Relaxed structures from a DFT study of an adlayer of NiCp on Ni-terminated δ-Ni2Si(100) (axes b < a < c)

They can include metastable forms and reference structures, such as a clean host or a free molecule. Learned potentials proposed many of the starting structures, and made any amorphous part.

A slab (C30H30Ni78Si36, net moment 1 μB), relaxed in rev-vdW-DF2 with the first 48 atoms held:
174
Lattice="13.1821 0 0 -5.6624 11.904 0 0 0 27.5" pbc="T T F"
Ni -0.02 1.707 6
Ni 10.021 3.691 6
Ni 6.881 5.675 6
Ni 3.74 7.659 6
Ni 0.599 9.643 6
Ni -2.542 11.627 6
Ni 4.464 1.849 6.646
Ni 1.323 3.833 6.646
Ni -1.818 5.817 6.646
Ni 8.223 7.801 6.646
Ni 5.083 9.785 6.646
Ni 1.942 11.769 6.646
Si 8.826 1.8 6.872
Si 5.686 3.784 6.872
Si 2.545 5.768 6.872
Si -0.596 7.752 6.872
Si -3.737 9.736 6.872
Si 6.305 11.72 6.872
Si 2.235 1.8 7.232
Si -0.905 3.784 7.232
Si 9.136 5.768 7.232
Si 5.995 7.752 7.232
Si 2.854 9.736 7.232
Si -0.286 11.72 7.232
Ni 11.055 1.849 7.459
Ni 7.914 3.833 7.459
Ni 4.773 5.817 7.459
Ni 1.632 7.801 7.459
Ni -1.508 9.785 7.459
Ni -4.649 11.769 7.459
Ni 6.571 1.707 8.104
Ni 3.43 3.691 8.104
Ni 0.289 5.675 8.104
Ni -2.851 7.659 8.104
Ni 7.19 9.643 8.104
Ni 4.049 11.627 8.104
Ni 3.47 0.277 8.508
Ni 0.33 2.261 8.508
Ni 10.371 4.245 8.508
Ni 7.23 6.229 8.508
Ni 4.09 8.213 8.508
Ni 0.949 10.197 8.508
Ni 12.169 0.135 9.154
Ni 9.028 2.119 9.154
Ni 5.887 4.103 9.154
Ni 2.747 6.087 9.154
Ni -0.394 8.071 9.154
Ni -3.535 10.055 9.154
Si 4.652 2.16 9.31
Si -1.61 6.136 9.29
Si 8.418 8.118 9.273
Si 5.285 10.111 9.316
Si 7.806 0.18 9.378
Si 1.527 4.147 9.354
Si 1.218 0.162 9.719
Si 11.238 2.139 9.788
Si 8.114 4.11 9.765
Si 4.936 6.131 9.769
Si 1.811 8.079 9.792
Si -1.335 10.078 9.793
Ni 5.555 0.114 9.925
Ni -0.714 4.082 9.894
Ni 9.325 6.063 9.865
Ni 6.175 8.071 9.892
Ni 3.052 10.031 9.906
Ni 2.421 2.085 9.956
Ni 3.723 4.244 10.549
Ni 10.044 0.258 10.576
Ni 6.933 2.209 10.56
Ni 0.628 6.188 10.62
Ni -2.521 8.159 10.582
Ni 7.558 10.232 10.638
Ni 6.895 5.71 10.942
Ni 0.026 1.659 11.008
Ni 0.663 9.726 10.998
Ni 10.003 3.665 11.109
Ni 3.735 7.678 11.099
Ni -2.614 11.639 11.115
Ni -1.86 5.764 11.501
Ni 8.205 7.823 11.469
Ni 4.407 1.779 11.552
Ni 1.336 3.822 11.6
Ni 5.101 9.764 11.57
Ni 1.942 11.803 11.645
Si 5.633 3.714 11.822
Si -0.707 7.602 12.133
Si -3.736 9.715 12.081
Si 6.301 11.621 12.067
Si 8.799 1.798 12.231
Si -0.925 3.765 12.17
Si 2.505 5.733 12.231
Si 9.147 5.749 12.15
Si 5.958 7.768 12.193
Ni -1.448 9.732 12.244
Si 2.887 9.752 12.198
Si 2.223 1.785 12.324
Ni 4.804 5.799 12.33
Ni 1.549 7.826 12.308
Si -0.284 11.73 12.257
Ni 11.105 1.812 12.351
Ni 7.855 3.871 12.358
Ni -4.702 11.765 12.631
Ni 3.503 3.673 12.944
Ni 6.498 1.79 12.97
Ni 0.2 5.616 13.024
Ni -2.939 7.623 12.972
Ni 4.114 11.654 12.952
Ni 7.302 9.479 13.076
Ni 7.218 6.194 13.3
Ni 0.277 2.252 13.467
Ni 0.996 10.211 13.568
Ni 5.935 4.243 13.987
Ni 12.105 0.21 14.297
H -1.909 4.55 14.444
H 3.92 1.002 14.5
H -2.556 10.46 14.463
H 3.467 11.625 14.634
H 3.366 3.004 14.738
C -0.84 4.611 14.657
H 1.439 7.562 14.704
C -3.682 8.233 14.801
C 8.059 8.56 14.794
Ni 1.303 0.545 14.877
H 5.711 1.493 14.929
C 9.658 6.837 14.908
C 4.38 3.372 14.994
C 1.233 8.596 14.96
H -1.012 8.719 15.046
C 4.498 11.74 15.035
C 5.595 2.565 15.136
C -0.156 5.796 15.055
C 8.33 6.244 15.064
H -0.619 6.775 15.122
C 7.373 7.296 15.05
C -0.082 3.457 15.155
H -2.93 8.919 15.158
C -0.048 9.201 15.165
H 3.29 9.4 15.201
C 2.223 9.579 15.239
H 5.269 9.623 15.216
C 3.282 0.594 15.272
H -2.625 6.338 15.263
H 7.724 9.469 15.301
C -2.84 11.149 15.251
H 6.349 7.243 15.425
H 10.163 2.031 15.53
H 8.198 5.249 15.474
C 5.341 10.669 15.505
H -0.638 2.613 15.552
C 0.166 10.543 15.581
C 1.563 10.782 15.62
C 10.61 1.049 15.672
C 4.628 4.616 15.665
H 3.913 5.432 15.736
C 0.994 5.387 15.826
C 6.531 3.341 15.887
C 1.022 4.013 15.895
H -0.601 11.254 15.862
H 2.023 11.712 15.943
H 7.533 3.013 16.162
C 5.929 4.58 16.222
H 1.696 6.069 16.304
H 1.751 3.431 16.443
C -3.617 10.938 16.423
C 6.297 11.227 16.377
C 11.709 0.724 16.494
C 2.794 1.205 16.465
H -4.082 10.007 16.727
H 3.038 2.198 16.823
H 6.398 5.381 16.787
H 7.061 10.681 16.917
H 12.273 1.408 17.123
C 2.012 0.25 17.154
H 1.482 0.419 18.089

A slab (C35H35Ni79Si36), relaxed in rev-vdW-DF2 with the first 48 atoms held:
185
Lattice="13.1821 0 0 -5.6624 11.904 0 0 0 27.5" pbc="T T F"
Ni -0.02 1.707 6
Ni 10.021 3.691 6
Ni 6.881 5.675 6
Ni 3.74 7.659 6
Ni 0.599 9.643 6
Ni -2.542 11.627 6
Ni 4.464 1.849 6.646
Ni 1.323 3.833 6.646
Ni -1.818 5.817 6.646
Ni 8.223 7.801 6.646
Ni 5.083 9.785 6.646
Ni 1.942 11.769 6.646
Si 8.826 1.8 6.872
Si 5.686 3.784 6.872
Si 2.545 5.768 6.872
Si -0.596 7.752 6.872
Si -3.737 9.736 6.872
Si 6.305 11.72 6.872
Si 2.235 1.8 7.232
Si -0.905 3.784 7.232
Si 9.136 5.768 7.232
Si 5.995 7.752 7.232
Si 2.854 9.736 7.232
Si -0.286 11.72 7.232
Ni 11.055 1.849 7.459
Ni 7.914 3.833 7.459
Ni 4.773 5.817 7.459
Ni 1.632 7.801 7.459
Ni -1.508 9.785 7.459
Ni -4.649 11.769 7.459
Ni 6.571 1.707 8.104
Ni 3.43 3.691 8.104
Ni 0.289 5.675 8.104
Ni -2.851 7.659 8.104
Ni 7.19 9.643 8.104
Ni 4.049 11.627 8.104
Ni 3.47 0.277 8.508
Ni 0.33 2.261 8.508
Ni 10.371 4.245 8.508
Ni 7.23 6.229 8.508
Ni 4.09 8.213 8.508
Ni 0.949 10.197 8.508
Ni 12.169 0.135 9.154
Ni 9.028 2.119 9.154
Ni 5.887 4.103 9.154
Ni 2.747 6.087 9.154
Ni -0.394 8.071 9.154
Ni -3.535 10.055 9.154
Si 4.66 2.156 9.261
Si 5.282 10.103 9.326
Si 7.802 0.182 9.352
Si 1.507 4.158 9.357
Si -1.612 6.131 9.399
Si 8.438 8.121 9.372
Si 1.199 0.174 9.74
Si 4.977 6.119 9.746
Si 11.243 2.131 9.765
Si 8.108 4.14 9.765
Si 1.814 8.086 9.766
Si -1.338 10.077 9.787
Ni 5.561 0.097 9.92
Ni 2.418 2.114 9.904
Ni 6.202 8.072 9.915
Ni 3.043 10.042 9.921
Ni -0.721 4.069 9.998
Ni 9.334 6.078 9.973
Ni 6.919 2.202 10.549
Ni 10.001 0.271 10.615
Ni 3.743 4.276 10.574
Ni 0.613 6.185 10.588
Ni -2.509 8.21 10.606
Ni 7.594 10.2 10.613
Ni 3.773 7.661 10.94
Ni 0.013 1.732 11.043
Ni 10.081 3.693 10.973
Ni 6.91 5.83 11.03
Ni 0.645 9.704 10.97
Ni -2.646 11.595 11.057
Ni 4.446 1.803 11.45
Ni 1.297 3.796 11.613
Ni 5.05 9.763 11.56
Ni 1.973 11.827 11.616
Ni -1.822 5.779 11.654
Ni 8.274 7.883 11.655
Si 5.646 3.779 11.884
Si 6.264 11.679 11.878
Ni 7.887 3.886 12.143
Si 2.513 5.685 12.107
Si -0.58 7.718 12.123
Si 2.228 1.778 12.211
Ni 1.67 7.793 12.233
Si 6.082 7.79 12.24
Si 2.879 9.746 12.239
Si 8.791 1.826 12.306
Si 9.117 5.833 12.316
Ni -1.414 9.814 12.316
Si -0.206 11.761 12.257
Ni 11.065 1.822 12.356
Si -0.899 3.774 12.421
Ni 4.775 5.831 12.402
Si -3.746 9.73 12.354
Ni -4.688 11.811 12.537
Ni 3.493 3.567 12.923
Ni 6.479 1.863 12.952
Ni 0.324 5.743 13.028
Ni -2.745 7.648 13.025
Ni 7.086 9.736 13.042
Ni 4.003 11.658 13.072
Ni 4.111 8.081 13.34
Ni 3.552 0.252 13.42
Ni 10.032 4.009 13.391
Ni 0.978 10.114 13.41
Ni 12.027 0.116 14.067
H 4.609 5.289 14.262
Ni -2.668 9.775 14.368
H 1.202 6.09 14.471
C 4.882 6.326 14.545
Ni -1.068 4.54 14.561
H 4.069 10.72 14.639
C 5.61 2.895 14.738
C 4.153 3.02 14.775
H 1.603 3.419 14.761
H 6.272 3.754 14.841
H 7.095 6.151 14.849
H -2.207 6.784 14.787
H -4.021 11.715 14.791
C 5.969 1.545 14.922
H 8.257 3.381 15.025
H 2.148 9.036 15.013
H 7.538 9.523 15.028
C 3.089 11.073 15.042
C 3.651 1.674 15.088
H 10.643 2.205 15.086
C -2.373 7.823 15.133
C -5.055 11.729 15.132
C 4.741 0.787 15.153
H 6.955 1.188 15.221
C 0.614 5.391 15.188
C 6.157 6.608 15.162
C 3.897 7.166 15.213
C 2.001 10.102 15.238
C 7.263 10.568 15.223
H 3.72 3.861 15.332
C 9.177 3.891 15.304
H 2.827 6.957 15.252
H -0.272 8.605 15.348
C 10.466 3.237 15.375
H 2.665 1.502 15.519
C 1.293 4.133 15.52
H 8.609 7.848 15.535
C -1.322 8.702 15.602
H -0.917 11.705 15.599
C -3.606 8.313 15.694
C -0.058 0.922 15.753
H 0.313 1.941 15.824
C 6.098 10.979 15.942
C 8.66 0.115 16.078
C 5.966 7.567 16.147
H 9.275 1.002 16.193
C 9.222 5.006 16.219
C 4.588 7.925 16.177
H 5.269 10.336 16.212
C 11.892 0.448 16.271
C 11.282 3.975 16.311
H 8.393 5.678 16.427
C -1.914 9.689 16.423
C 0.443 6.067 16.49
C -3.323 9.457 16.47
C 1.354 10.48 16.453
H 0.001 7.045 16.639
H -1.028 3.585 16.838
C 10.468 5.06 16.808
H 6.733 7.997 16.791
H 11.187 1.029 16.854
C 1.471 4.058 16.885
H 4.113 8.608 16.882
C 1.941 11.65 16.939
H 0.598 9.895 16.968
H -4.041 10.058 17.02
H -1.405 10.48 16.964
H 1.919 3.228 17.433
C 0.95 5.257 17.479
H -2.373 5.806 17.525
H 7.298 0.293 17.831
H 0.947 5.483 18.545

A slab (C35H35Ni79Si36), relaxed in rev-vdW-DF2 with the first 48 atoms held:
185
Lattice="13.1821 0 0 -5.6624 11.904 0 0 0 27.5" pbc="T T F"
Ni -0.02 1.707 6
Ni 10.021 3.691 6
Ni 6.881 5.675 6
Ni 3.74 7.659 6
Ni 0.599 9.643 6
Ni -2.542 11.627 6
Ni 4.464 1.849 6.646
Ni 1.323 3.833 6.646
Ni -1.818 5.817 6.646
Ni 8.223 7.801 6.646
Ni 5.083 9.785 6.646
Ni 1.942 11.769 6.646
Si 8.826 1.8 6.872
Si 5.686 3.784 6.872
Si 2.545 5.768 6.872
Si -0.596 7.752 6.872
Si -3.737 9.736 6.872
Si 6.305 11.72 6.872
Si 2.235 1.8 7.232
Si -0.905 3.784 7.232
Si 9.136 5.768 7.232
Si 5.995 7.752 7.232
Si 2.854 9.736 7.232
Si -0.286 11.72 7.232
Ni 11.055 1.849 7.459
Ni 7.914 3.833 7.459
Ni 4.773 5.817 7.459
Ni 1.632 7.801 7.459
Ni -1.508 9.785 7.459
Ni -4.649 11.769 7.459
Ni 6.571 1.707 8.104
Ni 3.43 3.691 8.104
Ni 0.289 5.675 8.104
Ni -2.851 7.659 8.104
Ni 7.19 9.643 8.104
Ni 4.049 11.627 8.104
Ni 3.47 0.277 8.508
Ni 0.33 2.261 8.508
Ni 10.371 4.245 8.508
Ni 7.23 6.229 8.508
Ni 4.09 8.213 8.508
Ni 0.949 10.197 8.508
Ni 12.169 0.135 9.154
Ni 9.028 2.119 9.154
Ni 5.887 4.103 9.154
Ni 2.747 6.087 9.154
Ni -0.394 8.071 9.154
Ni -3.535 10.055 9.154
Si 4.673 2.174 9.321
Si 1.51 4.164 9.332
Si 8.408 8.101 9.342
Si 5.273 10.087 9.265
Si 7.821 0.182 9.358
Si -1.618 6.13 9.421
Si 1.202 0.172 9.768
Si 11.236 2.15 9.773
Si 8.099 4.103 9.777
Si 4.948 6.099 9.78
Si 1.82 8.092 9.781
Si -1.324 10.085 9.754
Ni 5.578 0.128 9.891
Ni 2.428 2.118 9.869
Ni -0.724 4.091 9.979
Ni 9.32 6.064 9.965
Ni 6.165 8.027 9.959
Ni 3.055 10.033 9.959
Ni 7.507 10.176 10.508
Ni 10.069 0.286 10.608
Ni 6.899 2.221 10.622
Ni 3.753 4.199 10.587
Ni 0.585 6.24 10.599
Ni -2.451 8.147 10.575
Ni -0.006 1.751 10.981
Ni 10.066 3.761 11.008
Ni 6.921 5.667 10.969
Ni 3.793 7.762 11.035
Ni 0.567 9.66 10.97
Ni -2.449 11.737 11.034
Ni 5.206 9.899 11.485
Ni 4.503 1.914 11.561
Ni 1.319 3.874 11.562
Ni 8.117 7.763 11.582
Ni 1.973 11.711 11.595
Ni -1.858 5.844 11.731
Si -3.761 9.699 11.698
Si 8.808 1.709 12.053
Si 2.294 1.836 12.142
Si 2.546 5.76 12.088
Ni 4.78 5.813 12.193
Ni -4.613 11.792 12.223
Si -0.281 11.754 12.175
Ni 11.08 1.927 12.339
Si 5.684 3.746 12.333
Ni 7.939 3.789 12.28
Si 9.084 5.815 12.328
Si -0.65 7.74 12.323
Ni 1.675 7.876 12.275
Si 2.992 9.748 12.319
Ni -1.517 9.829 12.34
Si 6.317 11.759 12.331
Si -0.856 3.859 12.352
Si 5.929 7.83 12.38
Ni 3.382 3.711 13.026
Ni 0.396 5.734 13.02
Ni -2.983 7.8 12.977
Ni 7.274 9.711 12.955
Ni 6.557 1.622 13.057
Ni 4.121 11.667 13.062
Ni 0.452 2.179 13.374
Ni 6.991 5.974 13.412
Ni 0.885 10.185 13.38
Ni 10.223 4.154 13.555
Ni 4.808 9.337 13.755
Ni -3.487 10.218 13.815
H 4.378 0.749 14.328
Ni 0.429 7.983 14.333
H 2.364 0.843 14.53
C 5.43 0.635 14.589
H 8.657 1.933 14.628
C 2.039 1.862 14.752
H 0.656 5.046 14.767
H 9.514 7.422 14.845
H 11.34 1.848 14.944
C 9.296 2.751 14.922
H 7.248 8.906 14.931
H 4.081 2.76 14.965
C 3.005 2.953 14.982
H 4.648 5.072 15.046
H 5.99 7.363 14.981
C -3.697 8.513 14.994
C 8.264 9.302 15.029
H 2.626 9.629 15.031
H 9.098 0.211 15.074
C 10.708 2.718 15.075
C 0.663 6.103 15.121
H 2.871 6.59 15.085
C 0.239 11.236 15.118
C 6.209 1.661 15.216
H 5.992 2.731 15.238
C 8.827 4.053 15.229
C 4.14 11.282 15.179
H 7.787 4.363 15.26
C 3.649 9.912 15.258
H -0.489 10.439 15.26
C 6.41 6.434 15.383
C 1.874 6.83 15.447
C 0.877 2.146 15.533
C 11.124 4.025 15.478
C -2.657 9.335 15.542
C 9.965 4.842 15.575
H -1.629 9.015 15.632
C -4.579 10.578 15.592
H -1.043 4.308 15.719
C 5.492 5.342 15.678
H 0.083 1.436 15.763
H -1.458 6.47 15.802
C -0.417 6.756 15.827
H -5.289 11.379 15.755
H 9.907 5.861 15.944
C -3.198 10.593 15.918
C 2.437 3.771 15.999
C 4.597 9.144 15.98
C 5.304 11.335 16.02
C 1.188 11.555 16.137
C 7.051 1.025 16.179
H 11.513 0.331 16.289
C 1.162 3.305 16.315
C 1.53 7.879 16.321
H 4.485 8.111 16.301
H -2.648 11.42 16.364
H 2.93 4.619 16.469
C 7.293 6.511 16.538
C 0.124 7.844 16.546
C 5.585 10.055 16.481
H 8.043 7.279 16.714
H 2.217 8.581 16.777
H 1.682 10.837 16.788
H 7.72 1.549 16.861
C 5.861 4.756 16.877
H 0.507 3.733 17.073
H 6.416 9.771 17.124
H -0.42 8.518 17.204
H 5.381 3.899 17.351
C 6.971 5.494 17.414
H 7.463 5.287 18.364

A slab (C35H35Ni79Si36), relaxed in rev-vdW-DF2 with the first 48 atoms held:
185
Lattice="13.1821 0 0 -5.6624 11.904 0 0 0 27.5" pbc="T T F"
Ni -0.02 1.707 6
Ni 10.021 3.691 6
Ni 6.881 5.675 6
Ni 3.74 7.659 6
Ni 0.599 9.643 6
Ni -2.542 11.627 6
Ni 4.464 1.849 6.646
Ni 1.323 3.833 6.646
Ni -1.818 5.817 6.646
Ni 8.223 7.801 6.646
Ni 5.083 9.785 6.646
Ni 1.942 11.769 6.646
Si 8.826 1.8 6.872
Si 5.686 3.784 6.872
Si 2.545 5.768 6.872
Si -0.596 7.752 6.872
Si -3.737 9.736 6.872
Si 6.305 11.72 6.872
Si 2.235 1.8 7.232
Si -0.905 3.784 7.232
Si 9.136 5.768 7.232
Si 5.995 7.752 7.232
Si 2.854 9.736 7.232
Si -0.286 11.72 7.232
Ni 11.055 1.849 7.459
Ni 7.914 3.833 7.459
Ni 4.773 5.817 7.459
Ni 1.632 7.801 7.459
Ni -1.508 9.785 7.459
Ni -4.649 11.769 7.459
Ni 6.571 1.707 8.104
Ni 3.43 3.691 8.104
Ni 0.289 5.675 8.104
Ni -2.851 7.659 8.104
Ni 7.19 9.643 8.104
Ni 4.049 11.627 8.104
Ni 3.47 0.277 8.508
Ni 0.33 2.261 8.508
Ni 10.371 4.245 8.508
Ni 7.23 6.229 8.508
Ni 4.09 8.213 8.508
Ni 0.949 10.197 8.508
Ni 12.169 0.135 9.154
Ni 9.028 2.119 9.154
Ni 5.887 4.103 9.154
Ni 2.747 6.087 9.154
Ni -0.394 8.071 9.154
Ni -3.535 10.055 9.154
Si 7.788 0.182 9.342
Si 1.551 4.133 9.342
Si -1.619 6.141 9.286
Si 8.422 8.111 9.268
Si 5.283 10.088 9.282
Si 4.649 2.183 9.437
Si 11.251 2.154 9.748
Si 1.221 0.17 9.777
Si 8.094 4.113 9.755
Si 4.947 6.098 9.786
Si 1.798 8.085 9.776
Si -1.328 10.085 9.783
Ni 5.558 0.136 9.949
Ni -0.698 4.097 9.855
Ni 9.319 6.058 9.877
Ni 6.174 8.045 9.888
Ni 3.049 10.028 9.881
Ni 2.422 2.074 10.051
Ni 10.053 0.241 10.552
Ni 6.873 2.272 10.603
Ni 3.77 4.195 10.598
Ni 0.594 6.202 10.598
Ni -2.514 8.16 10.572
Ni 7.558 10.178 10.558
Ni -0.023 1.767 11.045
Ni 10.029 3.696 11.028
Ni 6.913 5.637 10.988
Ni 3.712 7.73 11.049
Ni 0.647 9.71 10.982
Ni -2.481 11.688 11.087
Ni -1.876 5.787 11.51
Ni 8.201 7.793 11.466
Ni 5.104 9.77 11.539
Ni 1.334 3.846 11.569
Ni 1.973 11.718 11.587
Ni 4.446 1.902 11.746
Si 8.826 1.762 11.88
Si 6.303 11.672 11.878
Si -3.713 9.701 12.018
Si -0.981 3.796 12.095
Si 2.482 5.793 12.105
Si 9.127 5.745 12.185
Ni 4.768 5.847 12.206
Si -0.715 7.587 12.177
Si 5.969 7.785 12.19
Ni -1.44 9.729 12.248
Si 2.911 9.729 12.19
Ni 1.526 7.833 12.304
Si -0.279 11.744 12.269
Ni 11.058 1.864 12.436
Ni 7.925 3.815 12.41
Ni -4.656 11.766 12.351
Si 2.191 1.874 12.488
Si 5.652 3.717 12.523
Ni 6.677 1.636 12.986
Ni 0.257 5.561 13.03
Ni -2.941 7.628 12.97
Ni 7.305 9.564 12.969
Ni 4.18 11.666 12.974
Ni 3.35 3.859 13.068
Ni 7.162 6.213 13.341
Ni 0.986 10.153 13.531
Ni 0.238 2.813 13.669
Ni 12.259 0.258 14.003
Ni 9.033 2.022 14.053
H 11.16 4.236 14.388
Ni 5.298 5.008 14.368
Ni 1.469 0.905 14.479
H -2.327 10.772 14.552
H 3.86 11.457 14.626
H 1.094 7.439 14.713
C -3.659 8.398 14.734
C 8.098 8.757 14.664
H 4.211 1.365 14.761
H 7.7 3.949 14.796
C -0.997 4.33 14.754
H 2.636 3.915 14.935
H -0.903 6.56 14.883
C 9.627 7.001 14.947
C 1.07 8.499 14.934
H 5.223 9.117 14.864
C 4.962 11.348 14.929
C -0.368 5.622 15.016
H 2.908 6.596 15.015
C 7.369 7.542 14.972
H -2.912 9.114 15.049
C 8.272 6.467 15.11
H 3.239 9.038 15.051
C 2.201 9.344 15.123
H 7.744 9.686 15.115
H -1.116 8.894 15.178
C -0.103 9.275 15.188
C -2.759 11.512 15.22
C 3.374 0.951 15.32
C 3.548 4.453 15.255
H 6.352 7.549 15.337
H 6.538 1.627 15.381
C 8.17 3.189 15.425
C 3.603 5.886 15.446
H -2.686 6.486 15.355
C 5.345 10.034 15.435
C 0.312 10.594 15.531
C 1.733 10.636 15.488
C -0.382 3.36 15.622
H 8.071 5.559 15.668
H 2.336 11.502 15.73
C 7.457 2.003 15.842
H -0.338 11.412 15.825
H -0.839 2.414 15.895
C 10.992 0.387 15.981
H 10.658 1.421 16.021
C 4.67 3.895 15.986
H 4.913 2.849 16.115
C 0.526 5.419 16.125
C -3.885 11.379 16.088
C 2.534 1.635 16.248
C 4.711 6.186 16.248
H -4.443 10.478 16.306
C 9.15 3.463 16.45
C 0.517 4.086 16.481
H 9.864 4.284 16.451
C 5.403 4.966 16.548
H 2.634 2.661 16.563
H 1.094 6.201 16.626
H 4.985 7.179 16.597
C 1.546 0.734 16.704
C 5.899 10.184 16.693
C 5.885 11.572 17.035
C 7.979 1.596 17.084
H 6.307 4.864 17.144
H 1.063 3.661 17.32
H 6.308 9.387 17.316
H 0.744 0.964 17.398
C 9.008 2.503 17.452
H 7.644 0.748 17.679
H 11.878 0.085 17.986
H 9.606 2.438 18.36

A slab (C35H35Ni79Si36), relaxed in rev-vdW-DF2 with the first 48 atoms held:
185
Lattice="13.1821 0 0 -5.6624 11.904 0 0 0 27.5" pbc="T T F"
Ni -0.02 1.707 6
Ni 10.021 3.691 6
Ni 6.881 5.675 6
Ni 3.74 7.659 6
Ni 0.599 9.643 6
Ni -2.542 11.627 6
Ni 4.464 1.849 6.646
Ni 1.323 3.833 6.646
Ni -1.818 5.817 6.646
Ni 8.223 7.801 6.646
Ni 5.083 9.785 6.646
Ni 1.942 11.769 6.646
Si 8.826 1.8 6.872
Si 5.686 3.784 6.872
Si 2.545 5.768 6.872
Si -0.596 7.752 6.872
Si -3.737 9.736 6.872
Si 6.305 11.72 6.872
Si 2.235 1.8 7.232
Si -0.905 3.784 7.232
Si 9.136 5.768 7.232
Si 5.995 7.752 7.232
Si 2.854 9.736 7.232
Si -0.286 11.72 7.232
Ni 11.055 1.849 7.459
Ni 7.914 3.833 7.459
Ni 4.773 5.817 7.459
Ni 1.632 7.801 7.459
Ni -1.508 9.785 7.459
Ni -4.649 11.769 7.459
Ni 6.571 1.707 8.104
Ni 3.43 3.691 8.104
Ni 0.289 5.675 8.104
Ni -2.851 7.659 8.104
Ni 7.19 9.643 8.104
Ni 4.049 11.627 8.104
Ni 3.47 0.277 8.508
Ni 0.33 2.261 8.508
Ni 10.371 4.245 8.508
Ni 7.23 6.229 8.508
Ni 4.09 8.213 8.508
Ni 0.949 10.197 8.508
Ni 12.169 0.135 9.154
Ni 9.028 2.119 9.154
Ni 5.887 4.103 9.154
Ni 2.747 6.087 9.154
Ni -0.394 8.071 9.154
Ni -3.535 10.055 9.154
Si 7.808 0.167 9.336
Si 4.667 2.168 9.301
Si 1.51 4.168 9.322
Si 8.438 8.109 9.406
Si 5.289 10.094 9.36
Si -1.61 6.165 9.478
Si 11.241 2.186 9.704
Si 1.2 0.158 9.783
Si 8.102 4.117 9.78
Si 4.956 6.098 9.768
Si 1.806 8.08 9.774
Si -1.343 10.044 9.788
Ni 5.563 0.106 9.866
Ni 2.425 2.112 9.865
Ni -0.729 4.104 9.969
Ni 9.327 6.04 9.989
Ni 6.188 8.052 9.954
Ni 3.058 10.023 9.957
Ni 10.066 0.303 10.573
Ni 6.856 2.221 10.573
Ni 3.793 4.203 10.616
Ni 0.623 6.212 10.578
Ni -2.577 8.156 10.558
Ni 7.569 10.153 10.561
Ni 0.67 9.71 10.922
Ni -0.103 1.712 11.015
Ni 6.906 5.771 10.977
Ni 3.751 7.656 10.993
Ni 10.112 3.717 11.097
Ni -2.541 11.654 11.063
Ni 4.455 1.823 11.526
Ni 1.334 3.8 11.531
Ni 5.012 9.72 11.614
Ni 1.973 11.758 11.586
Ni 8.244 7.842 11.679
Ni -1.761 5.859 11.763
Si 8.84 1.799 11.918
Si 6.246 11.671 11.878
Si 2.525 5.712 12.034
Si 2.253 1.775 12.132
Si -0.311 11.691 12.137
Si 5.621 3.694 12.236
Ni 7.88 3.836 12.18
Ni -1.502 9.668 12.152
Si -0.857 3.81 12.301
Ni 4.787 5.795 12.315
Si 9.181 5.774 12.323
Si 6.042 7.744 12.297
Ni 1.63 7.823 12.265
Si -3.775 9.731 12.45
Si 2.837 9.778 12.372
Ni -4.68 11.807 12.366
Ni 11.11 1.917 12.678
Si -0.535 7.735 12.87
Ni 6.549 1.627 12.962
Ni 3.378 3.636 13.039
Ni 0.404 5.595 12.988
Ni -2.849 7.663 13.002
Ni 7.084 9.726 12.967
Ni 4.121 11.686 12.99
Ni 0.704 10.066 13.337
Ni 7.176 5.939 13.432
Ni 0.487 2.246 13.45
Ni 4.007 8.029 13.501
Ni 12.407 0.128 14.03
H 3.535 1.341 14.283
H 8.632 1.838 14.348
H -1.41 11.422 14.397
C 9.625 1.416 14.477
Ni -1.342 6.425 14.504
Ni -4.505 10.575 14.515
C 3.06 2.269 14.592
C -0.339 11.469 14.612
C 10.798 2.227 14.701
H 10.743 3.31 14.752
H 7.842 3.436 14.812
H 2.515 5.869 14.762
C 6.01 0.844 14.888
H 5.463 1.793 14.894
H 5.194 5.67 14.943
C 9.846 0.11 15.019
C 4.611 6.586 15.004
C 3.19 6.684 14.988
H 4.824 3.569 15.127
H 8.838 5.912 15.071
C 1.717 2.219 15.191
C 3.751 3.382 15.159
H 1.261 1.239 15.345
C 5.125 7.894 15.296
C 2.823 8.021 15.301
H -2.079 9.33 15.303
H 3.359 11.355 15.268
C 7.842 5.611 15.41
H 8.796 7.981 15.427
H 6.172 8.153 15.365
H 1.81 8.397 15.378
C 0.324 10.454 15.379
C 11.719 1.411 15.489
H -0.541 3.896 15.525
C 7.492 4.198 15.502
C 4.027 8.765 15.499
H -0.091 9.468 15.584
C 11.139 0.12 15.666
C -3.002 9.725 15.71
C -4.23 8.992 15.786
H 4.101 9.802 15.787
C 6.972 0.561 15.898
C -0.883 4.86 15.872
H 1.041 6.006 16.015
H -0.661 1.819 16.099
C -0.04 5.999 16.069
C 1.711 3.22 16.214
C 2.905 3.924 16.181
H 10.092 4.587 16.179
C -2.215 5.23 16.182
C -3.226 11.022 16.249
C 1.311 11.099 16.178
H 7.609 1.3 16.38
C 7.974 9.843 16.38
H 5.802 11.283 16.391
H -2.491 11.816 16.353
C -2.215 6.605 16.536
C -0.874 7.083 16.48
C 6.688 4.005 16.618
C 7.279 6.215 16.603
H 6.949 9.574 16.616
C -4.588 11.096 16.656
H -0.543 8.068 16.796
H 6.24 3.068 16.944
H 0.918 3.387 16.939
H 3.195 4.724 16.861
H -3.074 7.169 16.879
H 7.43 7.235 16.94
H 1.939 10.603 16.919
H 0.602 0.046 17.137
C 6.57 5.255 17.303
H 6.037 5.413 18.241
